Relaxed point defects in Nb2O5 (C2/m)

Each is one defect in a periodic cell, named by the atoms that it adds and removes. Nearby atoms may have rearranged, and its site needn't be the most stable one. Unless it was free, the lattice is the bulk crystal's, which may come from another functional.

O in place of one Nb atom (Nb47O121, charge +3, atomic moments summing to 1.7 μB), loosely relaxed in r2SCAN:
168
Lattice="0 11.399 0 -14.3758 5.6995 0.057 4.2553 5.6995 14.4788" pbc="T T T"
O -5.964 3.817 0.027
O -5.896 7.603 0.024
O -12.554 5.547 0.101
O -8.313 5.723 0.065
O -1.72 7.605 0.113
O -12.636 9.435 0.067
O -8.365 9.466 0.072
O -12.643 13.426 0.097
O -8.413 13.372 0.084
O -1.517 11.925 1.136
O -3.922 11.39 1.69
Nb -1.889 3.537 1.817
O -3.898 3.354 1.879
Nb -5.713 3.696 1.898
O -10.312 5.725 1.945
Nb -8.338 5.732 1.93
Nb -1.932 7.27 1.937
Nb -5.676 7.708 1.903
O -3.84 7.942 1.922
Nb -5.634 11.411 1.897
O -2.339 5.509 1.982
O -10.479 9.141 1.953
Nb -12.558 9.466 1.955
Nb -8.69 9.502 1.964
O -12.056 11.379 2.025
Nb -12.532 13.158 1.98
Nb -8.731 13.365 1.961
O -10.544 13.775 1.981
Nb -12.158 17.142 1.985
O -6.189 5.711 2.05
O -12.744 7.472 2.113
O -7.926 7.62 2.136
O -6.326 9.54 2.085
O -8.495 11.432 2.083
O -1.455 12.98 2.079
O -6.383 13.276 2.095
O -7.958 15.219 2.144
O -13.264 15.351 2.072
O -0.03 4.027 2.218
O -0.021 7.197 2.308
O -1.165 9.595 2.41
O -0.09 9.922 2.955
O -2.184 3.615 4.014
O -8.486 5.72 4.018
O -5.637 7.579 4.007
O -2.208 7.589 4.042
O -12.295 9.492 4.035
O -8.494 9.497 4.025
O -5.645 11.411 4.004
O -8.535 13.327 4.025
O -12.313 13.439 4.048
O -5.64 15.241 4
O -12.309 16.954 4.008
O -2.411 11.343 4.142
Nb -1.952 3.76 5.778
Nb -5.806 7.6 5.799
Nb -1.956 7.573 5.819
Nb -12.487 9.484 5.831
Nb -8.621 9.503 5.836
Nb -5.823 11.406 5.788
Nb -2.016 11.375 5.817
Nb -12.484 13.335 5.848
Nb -8.628 13.309 5.836
Nb -5.8 15.21 5.793
Nb -12.528 17.101 5.84
Nb -8.635 17.105 5.826
O -0.035 3.826 5.908
O -0.034 7.585 5.922
O -0.031 11.387 5.851
O -6.337 5.704 5.981
O -6.339 9.502 5.966
O -6.347 13.311 5.956
O -10.405 9.517 6.093
O -10.412 13.296 6.115
O -10.417 17.1 6.062
O -8.059 7.606 6.224
O -8.052 11.407 6.208
O -8.061 15.205 6.22
O -12.319 18.995 6.331
O -1.989 5.682 6.399
O -4.027 7.595 6.423
O -12.295 11.415 6.403
O -12.307 15.207 6.433
O -4.019 15.198 6.408
O -1.968 9.463 6.46
O -4.057 11.404 6.469
O -1.958 13.307 6.463
O 2.162 3.785 8.061
O -6.121 7.603 8.121
O 2.162 7.614 8.14
O -8.184 9.511 8.1
O -6.131 11.407 8.126
O 2.161 11.433 8.083
O -8.183 13.305 8.087
O -6.115 15.2 8.113
O -8.179 17.1 8.079
O -2.093 7.587 8.315
O -2.097 15.196 8.331
O 0.254 5.7 8.383
O 0.258 9.505 8.427
O -2.104 11.393 8.351
O 0.265 13.294 8.434
Nb 2.348 5.701 8.533
O -3.818 9.498 8.562
Nb 2.343 9.544 8.635
O -10.124 11.41 8.619
O -3.814 13.297 8.558
O -10.106 15.205 8.602
O -3.801 17.098 8.577
O -10.114 19 8.599
Nb -1.521 5.691 8.724
Nb -4.34 7.598 8.749
Nb -1.526 9.493 8.696
Nb -8.169 11.41 8.725
Nb -4.338 11.398 8.733
Nb -1.525 13.293 8.694
Nb 2.329 13.322 8.704
Nb -8.18 15.209 8.712
Nb -4.332 15.197 8.75
Nb -8.199 18.997 8.719
O 2.084 5.531 10.388
O 2.149 9.668 10.438
O -4.464 7.619 10.542
O -1.663 9.492 10.506
O -7.883 11.437 10.467
O -4.459 11.409 10.536
O -1.661 13.305 10.502
O 2.188 13.409 10.502
O -7.89 15.218 10.465
O -4.459 15.19 10.54
O -1.58 17.106 10.528
O -7.911 18.949 10.467
Nb 2.337 5.789 12.265
O 2.144 7.64 12.304
O -7.992 9.502 12.304
O -10.121 11.386 12.258
O -10.12 15.211 12.258
O -10.135 19.13 12.282
O -2.083 7.626 12.446
O -2.059 11.427 12.444
O -8.078 13.276 12.416
O -2.073 15.218 12.442
O -3.841 9.527 12.471
O 0.291 9.554 12.545
Nb 2.384 9.623 12.461
O -3.809 13.323 12.468
O 0.316 13.386 12.489
O -8.135 17.113 12.471
O -3.842 17.122 12.462
Nb -1.511 9.526 12.573
Nb -4.37 11.433 12.604
Nb -1.496 13.334 12.567
Nb 2.381 13.466 12.633
Nb -8.223 15.136 12.615
Nb -8.252 18.978 12.642
Nb -8.249 11.324 12.666
O -6.159 11.46 12.746
O 2.222 11.472 12.682
O -6.179 15.242 12.705
Nb -4.365 15.23 12.663
Nb -1.51 17.131 12.652
O 0.31 17.147 12.719
O -6.186 18.988 12.716
Nb -4.381 19.022 12.654
O 2.206 15.336 12.901
O 3.126 6.593 14.428
O 2.47 9.278 14.477
O -1.883 17.12 14.488

O in place of one Nb atom (Nb47O121, charge -1), loosely relaxed in r2SCAN:
168
Lattice="0 11.399 0 -14.3758 5.6995 0.057 4.2553 5.6995 14.4788" pbc="T T T"
O -6.068 3.841 0.04
O -6.071 7.558 0.041
O -12.744 5.704 0.054
O -8.319 9.422 0.08
O -8.319 13.374 0.078
O -3.95 11.398 1.72
O -3.956 3.827 1.837
O -10.4 5.704 1.822
Nb -8.586 5.7 1.781
O -3.956 7.573 1.835
Nb -5.75 3.803 1.945
Nb -1.87 3.789 1.896
Nb -5.751 7.595 1.946
Nb -1.87 7.595 1.896
Nb -12.505 9.519 1.932
O -10.401 9.516 1.941
Nb -5.746 11.398 1.866
Nb -1.867 11.391 1.866
Nb -12.505 13.308 1.932
O -10.4 13.283 1.939
Nb -8.606 9.493 2.009
Nb -8.606 13.306 2.008
Nb -12.505 17.113 1.968
O -6.336 5.699 2.121
O -12.246 7.607 2.104
O -6.283 9.491 2.077
O -2.089 9.502 2.147
O -8.056 11.399 2.082
O -6.282 13.307 2.076
O -2.089 13.292 2.144
O -12.243 15.201 2.105
O -2.042 5.698 2.162
O -8.084 7.555 2.22
O -12.274 11.404 2.167
O -8.083 15.242 2.212
O 0 3.774 2.284
O 0 7.63 2.284
O -0.005 11.399 2.323
O -5.729 7.568 4.027
O -8.445 9.512 4.033
O -5.622 11.4 3.96
O -8.445 13.29 4.032
O -5.733 15.23 4.026
O -2.257 3.792 4.081
O -2.258 7.604 4.082
O -12.279 9.488 4.077
O -2.328 11.4 4.064
O -12.279 13.312 4.076
O -12.251 17.103 4.096
O -9.48 17.054 4.173
O -9.155 17.09 5.405
Nb -1.969 3.791 5.832
Nb -5.865 7.566 5.84
Nb -1.97 7.605 5.832
Nb -5.814 11.4 5.755
Nb -2.015 11.398 5.805
O -0.062 11.398 5.843
Nb -5.865 15.232 5.84
O -0.035 3.773 5.932
O -0.035 7.62 5.931
Nb -12.457 9.495 5.853
Nb -8.571 9.455 5.875
Nb -12.458 13.301 5.852
Nb -8.57 13.343 5.874
Nb -12.565 17.098 5.862
O -6.276 9.532 5.97
O -6.277 13.267 5.971
O -6.098 5.699 6.131
O -10.373 9.474 6.113
O -10.373 13.322 6.111
O -8.003 11.399 6.193
O -10.139 17.098 6.244
O -7.947 7.653 6.276
O -7.948 15.146 6.278
O -1.974 5.698 6.45
O -1.953 9.517 6.447
O -12.279 11.398 6.39
O -4.017 11.399 6.445
O -1.954 13.279 6.449
O -12.225 15.224 6.375
O -12.223 18.97 6.376
O -4.017 7.66 6.455
O -4.017 15.138 6.453
O 2.241 11.398 8.042
O 2.163 3.792 8.116
O 2.166 7.605 8.115
O -8.165 9.543 8.071
O -6.09 11.4 8.114
O -8.167 13.255 8.071
O -6.069 7.694 8.163
O -6.069 15.102 8.164
O -2.048 7.607 8.323
O -2.053 11.399 8.324
O -2.049 15.191 8.324
O 0.259 5.701 8.37
O 0.29 9.549 8.37
O 0.288 13.247 8.372
O -7.97 17.099 8.42
O -3.748 9.517 8.591
Nb 2.378 9.496 8.644
O -3.749 13.28 8.593
Nb 2.378 13.299 8.644
O -10.075 15.211 8.574
O -3.788 17.099 8.562
O -10.075 18.99 8.578
Nb -1.507 5.699 8.69
Nb 2.351 5.698 8.654
Nb -4.295 7.609 8.742
Nb -1.482 9.507 8.71
O -10.104 11.398 8.671
Nb -8.174 11.399 8.727
Nb -4.317 11.399 8.685
Nb -1.483 13.29 8.711
Nb -8.154 15.213 8.682
Nb -4.295 15.189 8.742
Nb -8.154 18.986 8.682
O 2.084 5.701 10.429
O 2.157 9.518 10.425
O 2.155 13.278 10.425
O -7.88 15.035 10.444
O -7.876 19.164 10.443
O -4.392 7.602 10.544
O -1.563 9.492 10.518
O -7.835 11.4 10.475
O -4.498 11.398 10.5
O -1.564 13.304 10.519
O -4.393 15.197 10.544
O -1.596 17.096 10.507
O -10.12 11.401 12.176
O -10.116 15.182 12.242
O -8.047 17.103 12.23
O -10.116 19.014 12.24
O -2.058 7.605 12.44
O 2.123 7.595 12.379
O -3.834 9.506 12.431
O -2.075 11.398 12.392
O 2.147 11.396 12.388
O -3.836 13.291 12.431
O -2.06 15.191 12.441
O 2.125 15.197 12.375
Nb 2.387 5.687 12.533
Nb -4.391 11.399 12.517
O -8.018 13.3 12.456
O -3.828 17.098 12.477
O -8.022 20.907 12.455
Nb -1.516 9.505 12.629
Nb 2.386 9.485 12.552
Nb -8.267 11.414 12.644
Nb -1.517 13.291 12.631
Nb 2.385 13.287 12.551
Nb -8.227 15.221 12.579
Nb -1.511 17.098 12.584
Nb -8.228 19.006 12.581
O 0.283 9.512 12.652
O 0.282 13.289 12.654
O -6.157 15.234 12.727
Nb -4.355 15.199 12.684
O 0.284 17.098 12.67
O -6.158 18.965 12.727
Nb -4.355 18.998 12.683
O -6.164 11.397 12.765
O 2.54 9.498 14.48
O -4.021 11.399 14.465
O 2.539 13.298 14.479
O -8.388 15.28 14.498
O -1.849 17.097 14.476
O 2.6 17.094 14.459
O -8.39 18.929 14.499

O in place of one Nb atom (Nb47O121, charge -3), loosely relaxed in r2SCAN:
168
Lattice="0 11.399 0 -14.3758 5.6995 0.057 4.2553 5.6995 14.4788" pbc="T T T"
O -6.047 3.834 0.039
O -6.059 7.577 0.043
O -1.714 7.576 0.008
O -8.34 5.738 0.09
O -8.31 9.488 0.08
O -8.323 13.288 0.076
O -3.935 11.384 1.723
O -3.96 3.82 1.834
O -3.954 7.568 1.826
Nb -5.762 3.803 1.949
Nb -1.88 3.791 1.904
O -10.416 5.657 1.884
Nb -5.755 7.59 1.947
Nb -1.874 7.588 1.908
Nb -12.5 9.501 1.926
O -10.393 9.505 1.943
Nb -5.73 11.396 1.908
Nb -1.865 11.393 1.901
Nb -12.504 13.279 1.927
Nb -12.503 17.098 1.938
Nb -8.594 9.508 2.013
O -10.403 13.293 1.951
Nb -8.601 13.303 2.014
O -12.29 15.183 2.011
Nb -8.621 5.711 2.079
O -6.326 5.701 2.134
O -12.232 7.6 2.067
O -6.258 9.496 2.09
O -2.069 9.49 2.145
O -8.026 11.403 2.111
O -6.261 13.302 2.086
O -2.095 13.292 2.149
O -8.051 15.201 2.105
O -2.061 5.689 2.191
O -8.043 7.6 2.152
O -12.243 11.386 2.161
O 0 3.774 2.268
O -0.001 7.58 2.289
O -0.004 11.413 2.295
O -5.731 7.572 4.029
O -8.432 9.507 4.029
O -5.577 11.408 3.975
O -8.427 13.311 4.03
O -5.739 15.236 4.029
O -12.326 17.069 4.025
O -2.266 3.774 4.092
O -8.741 5.752 4.101
O -2.28 7.617 4.089
O -12.294 9.473 4.071
O -2.25 11.391 4.073
O -12.286 13.331 4.065
O -9.786 16.369 4.634
Nb -1.98 3.789 5.847
Nb -5.888 7.573 5.842
Nb -1.979 7.609 5.842
Nb -5.75 11.408 5.788
Nb -1.86 11.401 5.818
Nb -12.46 13.302 5.848
Nb -5.885 15.241 5.844
Nb -12.312 17.104 5.823
O -10.291 17.08 5.806
O -0.044 3.808 5.933
O -0.051 7.57 5.912
Nb -12.461 9.501 5.854
Nb -8.568 9.455 5.873
O 0.003 11.423 5.87
Nb -8.568 13.365 5.874
O -6.271 9.55 5.974
O -6.271 13.265 5.977
O -10.376 9.49 6.104
O -10.377 13.328 6.104
O -6.034 5.707 6.182
O -8.016 11.409 6.21
O -7.93 7.669 6.311
O -7.916 15.142 6.325
O -12.287 11.4 6.408
O -12.336 15.19 6.407
O -12.276 19 6.404
O -2.002 5.699 6.467
O -4.033 7.681 6.471
O -1.928 9.506 6.478
O -3.983 11.405 6.46
O -1.942 13.297 6.483
O -4.029 15.127 6.472
O 2.16 3.797 8.127
O 2.162 7.6 8.129
O -8.179 9.554 8.072
O -6.085 11.408 8.141
O 2.254 11.4 8.062
O -8.182 13.259 8.075
O -6.077 7.712 8.188
O -6.073 15.098 8.193
O -2.047 7.607 8.333
O -2.046 11.403 8.346
O -2.045 15.198 8.34
O 0.256 5.705 8.39
O 0.279 9.545 8.436
O 0.282 13.262 8.411
O -7.971 17.108 8.427
O -3.752 9.516 8.61
Nb 2.369 9.495 8.639
O -3.747 13.291 8.622
Nb 2.367 13.296 8.646
O -10.087 15.211 8.562
O -3.79 17.103 8.578
O -10.089 18.999 8.566
Nb -1.51 5.704 8.706
Nb 2.355 5.696 8.666
Nb -4.303 7.617 8.744
Nb -1.498 9.51 8.721
O -10.107 11.403 8.682
Nb -8.166 11.406 8.714
Nb -1.492 13.295 8.721
Nb -8.169 15.224 8.661
Nb -4.301 15.191 8.748
Nb -8.17 18.99 8.665
Nb -4.314 11.404 8.767
O 2.083 5.69 10.443
O 2.171 9.507 10.431
O 2.158 13.285 10.435
O -7.892 15.042 10.43
O -7.896 19.174 10.433
O -1.608 9.497 10.534
O -7.834 11.392 10.467
O -1.578 13.304 10.534
O -1.593 17.104 10.524
O -4.393 7.605 10.552
O -4.464 11.4 10.56
O -4.397 15.207 10.555
O -10.119 11.389 12.163
O -8.016 17.1 12.198
O -10.122 18.981 12.246
O -10.12 15.217 12.257
O -2.061 7.604 12.45
O 2.144 7.592 12.394
O -2.078 11.401 12.433
O 2.111 11.393 12.391
O -8.049 13.307 12.417
O -2.052 15.198 12.448
O 2.133 15.189 12.402
O -3.835 9.503 12.485
Nb 2.377 9.482 12.549
O -3.827 13.304 12.459
O -3.818 17.098 12.463
O -8.052 20.896 12.456
Nb 2.405 5.678 12.553
Nb -1.527 9.504 12.628
O 0.278 9.492 12.628
Nb -8.243 11.416 12.62
Nb -1.524 13.295 12.63
Nb 2.38 13.276 12.555
Nb -8.223 15.226 12.562
Nb -1.508 17.1 12.611
Nb -8.226 18.996 12.57
Nb -4.372 11.404 12.728
O 0.279 13.299 12.653
O -6.159 15.212 12.746
Nb -4.352 15.201 12.684
O 0.292 17.102 12.665
O -6.163 18.979 12.733
Nb -4.355 18.998 12.684
O -6.187 11.399 12.777
O 2.523 9.504 14.483
O -8.504 11.431 14.503
O -8.384 15.277 14.489
O -1.821 17.101 14.496
O 2.601 17.094 14.472
O -8.398 18.881 14.489

O in place of one Nb atom (Nb47O121, charge -5), loosely relaxed in r2SCAN:
168
Lattice="0 11.399 0 -14.3758 5.6995 0.057 4.2553 5.6995 14.4788" pbc="T T T"
O -8.334 9.545 0.036
O -1.573 11.392 0.01
O -8.337 13.25 0.036
O -12.719 5.718 0.059
O -8.31 5.697 0.063
O -3.871 11.396 1.725
O -3.953 3.79 1.786
O -3.954 7.603 1.781
Nb -12.476 9.567 1.789
Nb -12.482 13.301 1.806
Nb -5.754 3.792 1.913
Nb -1.86 3.797 1.913
O -10.399 5.692 1.871
Nb -5.755 7.599 1.913
Nb -1.862 7.576 1.909
O -10.392 9.466 1.905
Nb -5.661 11.395 1.897
Nb -1.732 11.385 1.923
O -10.393 13.327 1.911
O -12.324 7.64 2.042
Nb -8.583 9.499 1.984
Nb -8.583 13.293 1.983
O -12.331 15.179 2.023
Nb -12.347 17.138 2.005
O -2.012 1.898 2.136
O -6.295 5.696 2.077
O -8.013 7.634 2.071
O -6.235 9.507 2.067
O -2.017 9.487 2.136
O -12.192 11.409 2.147
O -8.01 11.397 2.095
O -6.235 13.285 2.064
O -8.011 15.158 2.071
O 0.016 3.875 2.199
O -2.112 5.694 2.222
O 0.013 7.52 2.211
Nb -8.559 5.696 2.306
O 0.079 11.39 2.387
O -5.532 11.399 3.949
O -5.725 7.551 3.99
O -12.31 9.463 4.032
O -8.454 9.511 4.011
O -8.45 13.287 4.012
O -12.311 13.351 4.034
O -5.723 15.24 3.99
O -2.291 3.755 4.069
O -8.544 5.7 4.055
O -2.295 7.635 4.069
O -2.157 11.395 4.085
O -12.016 17.101 4.096
Nb -1.979 3.784 5.823
Nb -5.903 7.564 5.803
Nb -1.983 7.609 5.822
Nb -12.461 9.497 5.806
Nb -5.716 11.397 5.766
Nb -1.724 11.396 5.82
Nb -12.464 13.304 5.81
Nb -5.899 15.228 5.803
O -0.071 3.826 5.878
O -0.072 7.568 5.877
Nb -8.579 9.468 5.861
O -6.278 9.545 5.906
O 0.135 11.398 5.86
Nb -8.58 13.327 5.86
O -6.278 13.251 5.911
Nb -12.118 17.1 5.913
O -10.395 9.486 6.078
O -10.395 13.308 6.076
O -6.06 5.697 6.165
O -8.027 11.398 6.186
O -7.946 7.67 6.274
O -7.947 15.128 6.277
O -2.037 5.697 6.431
O -4.057 7.68 6.431
O -12.317 11.399 6.353
O -3.96 11.396 6.415
O -4.056 15.114 6.432
O -12.322 15.184 6.419
O -10.253 17.099 6.43
O -12.322 19.013 6.418
O -1.92 9.507 6.455
O -1.921 13.285 6.456
O -9.255 17.101 7.394
O -8.202 9.532 8.033
O -8.202 13.267 8.034
O 2.071 3.825 8.105
O 2.07 7.574 8.103
O -6.122 7.777 8.124
O -6.098 11.397 8.093
O -6.123 15.022 8.128
O 2.159 11.399 8.209
O -2.093 7.595 8.297
O -2.054 11.396 8.321
O -2.094 15.199 8.298
O 0.202 5.699 8.379
O 0.22 9.497 8.396
O 0.218 13.301 8.393
Nb -8.284 15.357 8.522
O -3.859 17.097 8.533
Nb -8.283 18.857 8.538
O -3.775 9.507 8.572
O -10.149 11.399 8.632
O -3.776 13.287 8.572
O -10.196 15.049 8.604
O -10.198 19.149 8.62
Nb -1.563 5.697 8.685
Nb 2.321 5.699 8.658
Nb -4.373 7.614 8.699
Nb -1.553 9.491 8.7
Nb 2.29 9.465 8.67
Nb -8.195 11.403 8.68
Nb -4.338 11.397 8.745
Nb -1.554 13.302 8.702
Nb 2.288 13.333 8.67
Nb -4.372 15.181 8.7
O -7.505 17.102 8.838
O -8.066 14.979 10.317
O -8.058 19.23 10.322
O 2.09 5.699 10.448
O -7.877 11.406 10.431
O -4.442 7.602 10.509
O 2.08 9.438 10.462
O -1.635 9.486 10.513
O -4.48 11.397 10.525
O -1.633 13.303 10.514
O 2.067 13.355 10.462
O -4.438 15.192 10.51
O -1.632 17.095 10.499
O -8.002 17.11 12.064
O -10.108 11.395 12.178
O -10.151 15.236 12.25
O -10.153 18.962 12.239
O -2.068 7.592 12.412
O -8.063 9.507 12.406
O -2.091 11.396 12.412
O 2.085 11.394 12.354
O -8.052 13.31 12.407
Nb -8.242 15.234 12.377
O -2.067 15.201 12.412
O -3.826 17.097 12.41
Nb -8.246 19.021 12.409
O 2.133 7.59 12.459
O -3.837 9.482 12.45
O -3.84 13.311 12.452
O 2.127 15.196 12.458
Nb 2.44 5.684 12.565
Nb -1.555 9.494 12.601
O 0.252 9.496 12.615
Nb 2.341 9.487 12.56
Nb -1.555 13.299 12.603
O 0.251 13.299 12.624
Nb 2.343 13.28 12.555
Nb -4.373 15.203 12.645
Nb -1.506 17.097 12.597
O 0.293 17.099 12.632
Nb -4.374 18.991 12.643
Nb -8.207 11.429 12.676
O -6.183 15.214 12.674
O -6.184 18.987 12.676
O -6.2 11.39 12.775
Nb -4.359 11.396 12.78
O -8.362 15.332 14.391
O -8.374 18.887 14.4
O -1.802 9.495 14.485
O 2.5 9.547 14.48
O 2.509 13.239 14.478
O -1.807 13.297 14.487
O -1.79 17.095 14.478

O in place of one Nb atom (Nb47O121, charge +2, atomic moments summing to 0.8 μB), loosely relaxed in r2SCAN:
168
Lattice="0 11.399 0 -14.3758 5.6995 0.057 4.2553 5.6995 14.4788" pbc="T T T"
O -5.931 3.809 0.026
O -5.951 7.59 0.025
O -1.679 7.565 0.024
O -1.737 3.829 0.077
O -12.615 5.711 0.081
O -8.25 5.708 0.066
O -12.675 9.476 0.075
O -8.331 9.455 0.078
O -1.396 11.2 0.05
O -8.341 13.348 0.077
O -12.68 13.38 0.074
O -2.114 10.224 0.64
O -3.858 8.028 1.847
O -1.518 9.799 1.783
O -3.921 11.592 1.772
O -3.862 3.425 1.892
Nb -5.679 3.738 1.897
Nb -1.924 4.006 1.925
O -10.27 5.727 1.892
Nb -8.329 5.731 1.934
Nb -5.663 7.73 1.896
Nb -1.837 7.678 1.856
O -10.455 9.325 1.947
Nb -5.632 11.455 1.916
O -10.463 13.592 1.938
Nb -8.639 9.512 1.963
Nb -12.521 9.596 1.982
Nb -8.641 13.348 1.962
Nb -12.512 13.439 1.981
Nb -12.126 17.177 1.961
O -6.159 5.715 2.063
O -2.327 5.789 2.112
O -12.613 7.561 2.149
O -7.928 7.624 2.15
O -6.295 9.549 2.102
O -8.289 11.426 2.103
O -12.27 11.452 2.081
O -1.644 12.963 2.114
O -6.345 13.307 2.115
O -7.931 15.223 2.144
O -12.744 15.331 2.156
O -0.066 3.946 2.32
O -0.039 7.474 2.361
O -0.673 12.433 2.624
O -2.235 3.671 4.038
O -8.49 5.709 4.021
O -5.606 7.574 4.001
O -2.227 7.784 4.031
O -8.499 9.488 4.034
O -5.653 11.402 4.024
O -8.525 13.332 4.034
O -5.622 15.228 4.008
O -12.302 17.102 4.041
O -12.266 9.493 4.078
O -12.23 13.344 4.075
O -2.437 11.274 4.164
Nb -1.952 3.776 5.808
Nb -5.792 7.592 5.792
Nb -1.947 7.611 5.787
Nb -8.613 9.491 5.846
Nb -5.813 11.396 5.809
Nb -2.007 11.368 5.828
Nb -8.615 13.304 5.848
Nb -5.799 15.203 5.799
Nb -12.52 17.088 5.843
Nb -8.625 17.098 5.833
O -0.04 3.801 5.904
O -0.033 7.578 5.883
Nb -12.477 9.484 5.861
O -0.037 11.393 5.862
Nb -12.472 13.313 5.855
O -6.327 5.7 5.976
O -6.33 9.49 5.969
O -6.333 13.302 5.969
O -10.391 9.497 6.127
O -10.389 13.284 6.146
O -10.402 17.092 6.091
O -8.047 7.596 6.222
O -8.042 11.398 6.212
O -8.048 15.2 6.224
O -1.992 5.696 6.374
O -4.018 7.596 6.422
O -12.289 11.395 6.42
O -12.303 15.195 6.408
O -4.023 15.194 6.426
O -12.299 18.988 6.407
O -1.96 9.465 6.5
O -4.05 11.393 6.489
O -1.976 13.304 6.459
O 2.164 3.788 8.111
O -6.105 7.595 8.113
O 2.162 7.601 8.107
O -8.165 9.501 8.095
O -6.124 11.398 8.131
O 2.166 11.383 8.127
O -8.166 13.296 8.099
O -6.109 15.198 8.118
O -8.166 17.098 8.084
O -2.095 7.585 8.327
O -2.092 15.197 8.306
O 0.251 5.696 8.384
O 0.263 9.5 8.447
O -2.101 11.391 8.364
O 0.259 13.291 8.414
Nb 2.346 5.693 8.58
O -3.819 9.495 8.577
O -10.114 11.395 8.636
O -3.815 13.292 8.577
Nb 2.349 13.277 8.643
O -10.099 15.198 8.622
O -3.803 17.092 8.571
O -10.097 18.997 8.616
Nb -1.523 5.693 8.714
Nb -1.523 9.485 8.702
Nb 2.344 9.486 8.688
Nb -8.171 11.399 8.731
Nb -1.522 13.297 8.694
Nb -8.181 15.202 8.723
Nb -8.172 18.993 8.718
Nb -4.328 7.593 8.754
Nb -4.338 11.394 8.75
Nb -4.331 15.194 8.755
O 2.087 5.718 10.415
O 2.146 13.277 10.446
O -4.466 7.597 10.547
O 2.173 9.406 10.486
O -1.672 9.474 10.511
O -7.855 11.4 10.468
O -1.647 13.309 10.504
O -7.871 15.219 10.468
O -4.464 15.191 10.547
O -1.602 17.086 10.516
O -7.862 18.979 10.462
O -4.476 11.393 10.552
O -10.12 11.396 12.24
O -10.114 18.996 12.217
O -10.124 15.117 12.256
Nb 2.354 5.605 12.358
O -2.08 7.589 12.442
O -8.043 9.511 12.362
O -2.055 11.384 12.43
O -8.019 13.295 12.373
O -2.076 15.184 12.439
O -8.1 17.1 12.421
O 0.3 9.437 12.515
O -3.826 9.489 12.472
Nb 2.396 13.194 12.489
O -3.83 13.284 12.465
O 0.297 13.274 12.545
O -3.842 17.088 12.472
Nb 2.396 9.372 12.581
Nb -1.501 9.474 12.568
O 2.176 11.341 12.555
Nb -4.369 11.383 12.625
Nb -1.503 13.287 12.578
O 2.156 15.161 12.558
Nb -1.515 17.081 12.644
Nb -8.234 19.048 12.646
Nb -8.246 11.438 12.673
Nb -8.236 15.224 12.652
Nb -4.368 15.183 12.666
O 0.298 17.074 12.661
O -6.175 18.964 12.745
Nb -4.37 18.984 12.662
O 2.192 7.51 12.769
O -6.154 11.371 12.795
O -6.172 15.202 12.75
O -1.832 17.095 14.493
